Relaxed structures from a DFT study of interstitial H in amorphous In-Zn oxide (In:Zn = 2:1)

They can include metastable forms and reference structures, such as a clean host or a free molecule. Learned potentials proposed many of the starting structures, and made any amorphous part.

A periodic cell (HIn48O96Zn24, charge -1), relaxed in r2SCAN:
169
Lattice="12.9793 0 0 0 12.9793 0 0 0 12.9793" pbc="T T T"
O 10.544 5.162 0.095
In 7.384 1.609 0.246
Zn 10.351 3.237 0.402
In 12.553 10.99 0.375
O 0.331 1.726 0.455
O 10.938 12.486 0.544
In 4.24 7.648 0.552
In 10.329 8.654 0.569
O 4.704 5.634 0.693
O 2.151 7.017 0.671
Zn 7.669 6.811 0.787
O 12.061 7.242 0.796
Zn 7.131 9.955 0.839
O 8.99 10.44 0.837
O 5.295 1.347 0.907
O 8.524 3.119 1.027
In 2.669 4.898 1.096
O 6.295 8.201 1.067
O 4.006 9.677 1.146
Zn 1.888 0.533 1.221
O 7.749 0.15 1.732
O 11.523 9.834 1.835
In 5.683 12.362 1.82
Zn 0.676 7.405 1.945
O 0.755 12.009 1.88
In 0.279 3.15 1.965
O 9.297 7.404 1.965
In 2.304 10.506 1.987
O 11.206 3.722 2.193
In 10.87 5.927 2.207
In 9.7 12.009 2.241
O 3.502 12.423 2.215
O 2.128 2.043 2.472
O 1.02 5.088 2.533
Zn 8.306 4.117 2.641
O 7.273 5.75 2.55
In 4.217 2.032 2.736
O 6.474 10.614 2.738
O 3.879 4.103 2.8
In 5.269 5.602 2.854
In 5.133 9.071 2.949
O 3.991 7.287 2.966
O 1.189 8.995 3.046
O 9.867 0.913 3.383
O 12.179 7.083 3.504
Zn 12.831 12.772 3.466
O 5.662 0.727 3.595
O 12.708 1.804 3.616
In 12.059 9.363 3.745
In 7.731 0.969 3.831
O 11.38 11.582 3.891
In 10.799 2.643 4.041
O 9.643 5.444 3.983
In 8.393 7.162 3.951
O 3.543 10.179 4
O 8.549 11.803 4.021
Zn 3.201 12.325 4.113
O 8.214 3.039 4.239
Zn 2.615 8.217 4.271
O 6.521 8.219 4.339
In 0.436 5.664 4.478
In 7.554 10.148 4.644
In 1.422 2.086 4.832
O 3.574 2.064 4.833
O 1.327 12.874 4.805
O 5.611 4.919 4.887
O 9.253 8.906 4.851
O 11.903 4.24 5.05
In 10.089 12.524 5.297
O 1.674 4.22 5.406
Zn 7.463 4.369 5.461
In 3.777 4.086 5.557
O 1.432 7.191 5.617
O 3.987 8.184 5.83
O 12.095 9.369 5.777
O 10.743 1.49 5.934
O 7.719 6.309 5.922
O 8.034 0.662 5.987
In 10.366 5.185 6.039
In 5.656 6.894 5.992
O 3.595 12.287 6.002
In 4.121 10.252 6.118
O 6.3 10.65 6.247
Zn 4.279 1.15 6.393
In 10.27 9.244 6.742
Zn 0.523 8.6 6.775
O 9.499 11.237 6.816
In 1.506 12.124 6.781
O 0.819 2.19 6.984
O 8.803 4.045 6.984
O 4.141 5.635 6.989
Zn 2.822 7.038 7.009
O 10.242 7.039 7.033
O 1.918 10.056 7.04
Zn 6.947 12.514 7.102
In 9.106 1.996 7.222
Zn 0.683 4.221 7.226
Zn 12.104 1.358 7.332
O 3.615 2.856 7.331
O 12.626 12.502 7.616
Zn 8.181 7.081 7.666
O 5.417 0.598 7.803
O 11.813 4.643 7.849
O 6.098 7.593 7.948
In 6.472 9.674 8.244
O 8.566 8.992 8.305
O 4.426 10.367 8.258
O 0.017 7.659 8.435
O 6.203 3.868 8.64
O 2.391 12.93 8.575
O 10.782 1.886 8.676
In 2.138 2.034 8.696
O 1.899 4.884 8.65
In 4.096 4.394 8.765
In 11.247 6.465 8.771
O 11.137 10.111 8.812
O 7.142 11.584 8.846
O 8.012 1.365 8.875
Zn 7.996 4.467 8.883
O 2.947 7.735 8.875
In 9.235 11.136 8.921
In 2.538 9.777 9.105
In 4.323 12.31 9.142
In 6.068 1.944 9.404
Zn 1.384 6.547 9.447
O 8.66 6.33 9.462
In 12.308 11.85 9.531
In 11.616 3.417 9.798
In 4.837 7.505 9.872
O 3.808 2.448 9.99
O 0.765 10.294 9.983
O 0.586 2.513 10.084
H 10.725 7.764 10.084
O 9.219 3.698 10.211
In 12.209 8.894 10.237
O 10.357 12.481 10.181
O 6.276 8.902 10.323
In 9.402 1.486 10.415
O 4.546 5.569 10.445
O 11.521 5.343 10.547
In 8.29 8.361 10.453
O 5.475 0.226 10.634
O 3.407 11.063 10.672
O 8.46 10.458 10.858
O 0.593 7.36 11.099
Zn 6.921 11.886 11.062
In 9.208 5.43 11.462
Zn 1.847 11.816 11.546
O 12.94 12.371 11.513
O 6.261 2.67 11.615
O 3.779 8.399 11.598
O 10.914 2.277 11.745
O 8.285 0.303 11.809
In 1.547 2.63 11.92
In 4.385 1.547 11.97
In 5.499 4.588 12.017
O 11.3 9.877 11.976
O 9.138 7.574 12.14
Zn 4.502 10.233 12.106
In 9.717 11.542 12.075
Zn 1.824 8.398 12.19
O 2.535 0.614 12.279
O 7.289 5.594 12.28
In 12.518 5.876 12.301
Zn 11.974 0.826 12.411
O 3.416 3.416 12.644
O 6.013 11.252 12.79
O 0.825 4.374 12.92
O 1.491 10.187 12.919

A periodic cell (HIn48O96Zn24, charge -1), relaxed in HSE06:
169
Lattice="12.9793 0 0 0 12.9793 0 0 0 12.9793" pbc="T T T"
O 10.55 5.148 0.082
In 7.381 1.615 0.266
Zn 10.353 3.235 0.419
In 12.547 10.978 0.406
O 0.358 1.722 0.477
In 4.274 7.647 0.51
O 4.744 5.649 0.636
O 2.199 6.989 0.613
In 10.344 8.639 0.596
O 10.928 12.483 0.568
Zn 7.67 6.803 0.795
O 12.073 7.185 0.832
Zn 7.159 9.968 0.836
O 5.296 1.343 0.913
O 9.021 10.455 0.867
O 8.531 3.11 1.039
In 2.717 4.9 1.022
O 6.312 8.214 1.033
O 3.999 9.648 1.128
Zn 1.921 0.507 1.237
O 7.708 0.169 1.763
In 5.646 12.336 1.777
Zn 0.733 7.294 1.919
O 11.567 9.777 1.854
O 0.758 11.975 1.891
In 0.366 3.168 1.96
O 9.318 7.369 1.984
In 2.296 10.461 1.979
O 11.296 3.719 2.184
In 10.851 5.874 2.209
O 3.475 12.334 2.151
In 9.654 12.114 2.26
O 2.179 2.013 2.499
O 1.082 5.13 2.54
O 7.235 5.782 2.546
O 3.921 4.088 2.656
Zn 8.185 4.067 2.659
O 6.467 10.604 2.715
In 4.264 2.061 2.763
In 5.241 5.61 2.844
O 3.993 7.298 2.933
In 5.136 9.063 2.917
O 1.205 8.91 3.022
O 9.718 1.099 3.441
Zn 12.867 12.74 3.488
O 5.525 0.572 3.597
O 12.791 1.81 3.612
O 12.114 7.01 3.552
In 12.089 9.216 3.711
O 11.283 11.719 3.823
In 7.592 0.971 3.871
In 8.357 7.112 3.946
In 10.944 2.63 4.038
O 9.547 5.296 3.96
O 3.562 10.166 3.997
O 8.497 11.845 4.031
O 7.45 3.047 4.102
Zn 3.309 12.32 4.079
Zn 2.643 8.202 4.27
O 6.508 8.226 4.326
In 0.447 5.657 4.486
In 7.54 10.146 4.604
In 1.489 2.072 4.839
O 9.197 8.87 4.846
O 1.368 12.88 4.812
O 3.626 2.154 4.862
O 5.452 5.075 4.897
O 11.886 4.269 5.055
In 10.028 12.571 5.293
O 1.667 4.221 5.418
Zn 7.332 4.367 5.469
O 1.429 7.192 5.619
In 3.748 4.137 5.665
O 12.069 9.363 5.724
O 3.973 8.208 5.848
O 10.76 1.496 5.946
O 7.688 6.287 5.918
O 8.046 0.683 6.012
In 10.318 5.168 6.021
In 5.637 6.941 5.994
O 3.626 12.295 5.987
In 4.142 10.267 6.115
O 6.319 10.646 6.236
Zn 4.282 1.166 6.414
In 10.242 9.241 6.692
Zn 0.51 8.63 6.759
O 9.554 11.245 6.818
In 1.541 12.143 6.779
O 8.771 4.004 6.92
O 0.841 2.187 6.988
O 10.24 7.02 7.009
Zn 2.819 7.057 7.027
O 1.916 10.079 7.043
O 4.144 5.665 7.091
Zn 6.952 12.514 7.108
Zn 12.124 1.339 7.343
In 9.133 1.991 7.258
Zn 0.677 4.209 7.255
O 3.616 2.867 7.373
Zn 8.175 7.088 7.659
O 12.693 12.511 7.671
O 5.434 0.604 7.817
O 11.796 4.634 7.85
O 6.105 7.636 7.925
In 6.493 9.694 8.242
O 8.587 8.998 8.293
O 4.441 10.392 8.253
O 0.023 7.665 8.418
O 2.441 12.957 8.547
O 10.798 1.881 8.69
In 2.14 2.037 8.715
O 6.204 3.862 8.68
O 1.891 4.887 8.677
In 11.276 6.467 8.738
In 4.093 4.392 8.821
O 11.157 10.115 8.833
O 7.188 11.584 8.839
O 8.031 1.401 8.909
Zn 8.006 4.45 8.892
O 2.945 7.772 8.89
In 9.266 11.119 8.923
In 2.543 9.808 9.094
In 4.337 12.323 9.152
In 6.075 1.941 9.413
O 8.642 6.332 9.455
Zn 1.387 6.567 9.452
In 12.313 11.836 9.555
In 11.609 3.422 9.806
In 4.842 7.526 9.845
O 3.819 2.446 9.992
H 10.733 7.752 10.048
O 0.77 10.28 9.986
O 0.591 2.526 10.091
O 9.259 3.708 10.208
In 12.209 8.89 10.246
O 10.36 12.469 10.195
O 6.303 8.887 10.295
In 9.424 1.475 10.437
O 4.596 5.599 10.447
In 8.306 8.364 10.449
O 11.544 5.354 10.531
O 5.483 0.24 10.639
O 3.404 11.077 10.661
O 8.478 10.458 10.863
O 0.575 7.363 11.107
Zn 6.948 11.912 11.075
In 9.248 5.451 11.44
O 12.934 12.357 11.532
O 6.258 2.683 11.64
O 3.8 8.409 11.576
Zn 1.846 11.813 11.569
O 8.303 0.315 11.839
O 10.924 2.264 11.755
In 1.535 2.615 11.927
In 4.385 1.573 11.978
In 5.573 4.619 11.991
O 11.312 9.864 12.006
O 9.186 7.592 12.121
Zn 4.494 10.242 12.104
In 9.735 11.521 12.09
Zn 1.841 8.397 12.174
O 2.547 0.619 12.274
O 7.351 5.598 12.271
In 12.514 5.864 12.302
Zn 11.986 0.819 12.449
O 3.386 3.414 12.598
O 6.016 11.252 12.785
O 0.824 4.37 12.932
O 1.48 10.177 12.924

A periodic cell (HIn48O96Zn24, charge -1), relaxed in r2SCAN:
169
Lattice="12.9793 0 0 0 12.9793 0 0 0 12.9793" pbc="T T T"
In 7.389 1.619 0.248
Zn 10.33 3.302 0.315
O 0.313 1.718 0.424
In 12.52 10.978 0.378
O 2.174 6.985 0.538
In 4.23 7.659 0.47
O 10.908 12.516 0.544
O 4.753 5.655 0.607
In 10.311 8.629 0.668
Zn 7.575 6.797 0.75
Zn 7.142 9.919 0.833
O 5.298 1.346 0.917
O 12.067 7.145 0.879
O 8.988 10.466 0.903
O 8.538 3.149 0.977
In 2.724 4.899 1.014
O 6.239 8.206 1.067
O 3.955 9.67 1.111
Zn 1.874 0.508 1.233
O 7.681 0.165 1.745
In 5.622 12.303 1.746
In 0.343 3.19 1.912
Zn 0.765 7.3 1.892
O 11.566 9.787 1.862
O 0.715 11.987 1.875
In 2.259 10.48 2.011
O 11.258 3.736 2.072
O 9.358 7.326 2.058
O 3.442 12.365 2.12
In 10.88 5.86 2.255
In 9.63 12.117 2.257
O 2.15 2.044 2.454
O 1.038 5.207 2.515
O 7.228 5.774 2.471
Zn 8.168 4.045 2.626
In 4.259 2.048 2.737
O 3.884 4.091 2.662
O 6.456 10.584 2.702
In 5.228 5.62 2.802
O 3.926 7.284 2.916
In 5.087 9.058 2.91
O 1.167 8.876 3.034
O 9.668 1.092 3.417
O 12.742 1.781 3.529
Zn 12.83 12.72 3.47
O 5.461 0.479 3.615
O 11.993 7.013 3.682
In 12.021 9.206 3.751
O 11.257 11.684 3.817
In 7.538 0.935 3.868
O 9.469 5.164 3.94
In 8.336 7.075 3.941
In 10.899 2.625 3.962
O 7.286 3.013 3.993
O 3.526 10.192 3.976
O 8.463 11.846 4.04
Zn 3.41 12.344 4.067
Zn 2.58 8.174 4.275
O 6.471 8.212 4.305
In 0.433 5.674 4.484
In 7.529 10.116 4.597
In 1.458 2.04 4.765
O 3.614 2.108 4.818
O 5.446 5.061 4.842
O 9.202 8.837 4.835
O 1.352 12.853 4.759
O 11.881 4.237 4.912
In 10.023 12.534 5.305
O 1.651 4.181 5.356
Zn 7.308 4.347 5.375
In 3.737 4.112 5.593
O 1.368 7.175 5.665
O 3.883 8.188 5.816
O 12.044 9.361 5.777
O 10.759 1.477 5.916
O 7.627 6.279 5.876
In 5.571 6.935 5.941
O 8.018 0.673 6.031
In 10.34 5.118 5.969
O 3.604 12.288 5.997
In 4.069 10.237 6.123
O 6.267 10.642 6.213
Zn 4.276 1.155 6.39
In 10.215 9.128 6.735
In 1.496 12.122 6.737
O 8.72 3.968 6.8
Zn 0.442 8.575 6.837
O 9.498 11.17 6.774
O 0.841 2.121 6.929
O 4.104 5.653 7.022
Zn 6.877 12.456 7.015
O 10.115 6.91 7.06
Zn 2.755 7.029 7.059
O 1.865 10.045 7.054
In 9.139 1.989 7.222
Zn 0.692 4.162 7.171
Zn 12.121 1.31 7.313
O 3.637 2.841 7.326
O 12.608 12.447 7.607
O 11.797 4.506 7.657
Zn 8.057 7.022 7.652
O 5.431 0.592 7.802
O 5.974 7.671 7.871
In 6.458 9.694 8.238
O 8.516 8.939 8.266
O 4.396 10.359 8.27
O 12.83 7.578 8.45
O 2.377 12.919 8.535
O 1.896 4.797 8.603
O 10.79 1.845 8.682
In 2.144 2.024 8.666
O 6.18 3.89 8.673
Zn 7.997 4.466 8.714
In 4.07 4.406 8.768
In 11.188 6.202 8.761
O 11.08 10.013 8.818
O 7.184 11.623 8.789
O 2.835 7.695 8.91
In 9.238 11.093 8.862
O 8.068 1.766 9.005
H 7.911 6.202 9.09
In 2.483 9.751 9.122
In 4.287 12.31 9.133
In 6.021 1.956 9.397
Zn 1.181 6.393 9.482
In 12.334 11.751 9.514
In 11.705 3.388 9.763
O 9.697 4.523 9.755
In 4.8 7.529 9.808
O 3.829 2.412 9.968
O 0.688 10.19 9.996
O 0.601 2.345 10.078
In 12.064 8.768 10.24
O 10.38 12.379 10.157
O 12.431 5.239 10.299
O 10.292 7.394 10.253
O 6.329 8.851 10.277
In 9.489 1.296 10.385
O 4.517 5.601 10.43
In 8.378 8.485 10.497
O 5.474 0.207 10.621
O 3.347 11.089 10.665
O 8.424 10.533 10.844
O 0.547 7.468 11.142
Zn 6.91 11.901 11.072
In 9.261 5.74 11.435
O 3.78 8.457 11.533
O 12.895 12.344 11.515
O 10.847 2.305 11.638
O 6.276 2.654 11.613
Zn 1.816 11.844 11.579
O 8.304 0.282 11.824
In 1.557 2.604 11.894
In 5.521 4.587 11.934
In 4.392 1.541 11.972
O 11.23 9.824 12.013
O 7.33 5.578 12.145
Zn 1.825 8.48 12.129
Zn 4.446 10.275 12.108
In 9.716 11.49 12.112
O 2.539 0.616 12.286
In 12.613 5.884 12.279
Zn 11.951 0.841 12.393
O 8.818 7.753 12.405
O 3.438 3.419 12.558
O 10.639 5.17 12.839
O 6.003 11.231 12.776
O 1.473 10.218 12.926
O 0.869 4.333 12.965

A periodic cell (HIn48O96Zn24, charge -1), relaxed in HSE06:
169
Lattice="12.9793 0 0 0 12.9793 0 0 0 12.9793" pbc="T T T"
O 0.86 4.333 0
In 7.373 1.62 0.249
Zn 10.315 3.312 0.319
O 0.304 1.722 0.435
In 12.514 10.968 0.406
O 2.214 6.949 0.51
In 4.255 7.64 0.451
O 10.903 12.501 0.549
O 4.779 5.645 0.569
Zn 7.583 6.811 0.74
In 10.31 8.637 0.694
Zn 7.141 9.943 0.839
O 5.285 1.335 0.899
O 12.076 7.11 0.906
O 8.995 10.479 0.919
O 8.52 3.144 0.97
In 2.751 4.875 0.969
O 6.243 8.217 1.053
O 3.94 9.636 1.105
Zn 1.885 0.498 1.233
O 7.673 0.178 1.747
In 5.617 12.32 1.757
In 0.357 3.194 1.917
Zn 0.814 7.224 1.867
O 11.58 9.764 1.895
O 0.728 11.967 1.888
In 2.258 10.452 1.997
O 11.271 3.745 2.078
O 9.369 7.322 2.067
O 3.445 12.329 2.128
In 10.875 5.851 2.269
In 9.612 12.159 2.264
O 2.159 2.03 2.451
O 1.073 5.192 2.533
O 7.215 5.784 2.466
Zn 8.15 4.046 2.62
O 3.917 4.072 2.585
In 4.253 2.049 2.742
O 6.426 10.591 2.701
In 5.222 5.609 2.793
O 3.943 7.272 2.903
In 5.079 9.05 2.891
O 1.185 8.821 3.008
O 9.628 1.159 3.415
O 12.767 1.81 3.543
Zn 12.832 12.732 3.47
O 5.468 0.516 3.597
O 11.983 6.955 3.714
In 12.086 9.089 3.726
O 11.207 11.792 3.781
In 7.527 0.965 3.872
O 9.452 5.18 3.947
In 8.314 7.077 3.934
In 10.919 2.619 3.971
O 7.251 3.031 3.987
O 3.511 10.161 3.976
O 8.433 11.866 4.042
Zn 3.339 12.314 4.064
Zn 2.599 8.157 4.279
O 6.453 8.218 4.29
In 0.441 5.644 4.492
In 7.499 10.129 4.575
In 1.462 2.043 4.793
O 3.603 2.125 4.826
O 5.401 5.075 4.834
O 9.136 8.836 4.846
O 1.337 12.861 4.789
O 11.862 4.237 4.919
In 9.99 12.547 5.301
O 1.655 4.177 5.373
Zn 7.301 4.359 5.364
In 3.733 4.11 5.63
O 1.368 7.162 5.665
O 12.024 9.331 5.736
O 3.884 8.19 5.829
O 10.754 1.463 5.926
O 7.601 6.279 5.863
In 5.562 6.94 5.933
O 8.023 0.687 6.037
In 10.333 5.125 5.965
O 3.598 12.271 5.981
In 4.08 10.234 6.121
O 6.266 10.64 6.206
Zn 4.257 1.142 6.397
In 10.191 9.135 6.69
O 8.726 3.966 6.792
Zn 0.426 8.574 6.829
O 9.552 11.181 6.785
In 1.504 12.118 6.756
O 0.841 2.127 6.95
O 4.121 5.647 7.04
O 10.117 6.915 7.043
Zn 6.881 12.461 7.019
Zn 2.762 7.016 7.069
O 1.857 10.05 7.059
In 9.146 1.996 7.229
Zn 0.694 4.162 7.202
Zn 12.118 1.296 7.326
O 3.631 2.84 7.339
Zn 8.054 7.043 7.631
O 11.795 4.53 7.661
O 12.651 12.458 7.664
O 5.431 0.587 7.805
O 5.973 7.693 7.849
In 6.468 9.698 8.231
O 8.527 8.952 8.256
O 4.403 10.369 8.264
O 12.821 7.586 8.459
O 2.419 12.935 8.515
O 1.913 4.833 8.601
O 10.788 1.864 8.69
In 2.149 2.017 8.68
O 6.18 3.874 8.692
Zn 7.997 4.466 8.709
In 4.076 4.399 8.78
In 11.184 6.216 8.751
O 7.207 11.61 8.775
O 2.846 7.718 8.913
O 11.087 10.02 8.857
In 9.25 11.083 8.862
O 8.077 1.762 9.009
H 7.912 6.212 9.079
In 2.485 9.763 9.11
In 4.301 12.306 9.139
In 6.028 1.946 9.393
Zn 1.168 6.405 9.492
In 12.325 11.73 9.538
In 11.691 3.402 9.768
O 9.698 4.539 9.754
In 4.807 7.538 9.789
O 3.839 2.411 9.955
O 0.696 10.181 9.997
O 0.611 2.382 10.076
O 10.286 7.403 10.238
O 10.371 12.376 10.162
O 12.41 5.246 10.304
O 6.35 8.83 10.251
In 12.067 8.768 10.254
In 9.493 1.286 10.385
O 4.562 5.611 10.41
In 8.388 8.5 10.501
O 5.474 0.217 10.618
O 3.345 11.086 10.656
O 8.428 10.54 10.851
Zn 6.916 11.921 11.102
O 0.53 7.465 11.161
In 9.287 5.761 11.42
O 3.801 8.448 11.531
O 12.887 12.331 11.524
O 10.839 2.297 11.636
O 6.261 2.666 11.624
Zn 1.81 11.833 11.583
O 8.309 0.295 11.834
In 1.53 2.594 11.906
In 5.578 4.613 11.902
In 4.379 1.561 11.963
O 11.236 9.819 12.043
O 7.368 5.598 12.123
Zn 1.841 8.467 12.125
Zn 4.436 10.274 12.116
In 9.722 11.48 12.12
O 2.536 0.616 12.28
In 12.603 5.871 12.285
Zn 11.944 0.831 12.406
O 8.845 7.771 12.401
O 3.397 3.407 12.523
O 10.637 5.168 12.825
O 5.99 11.239 12.787
O 1.458 10.205 12.934
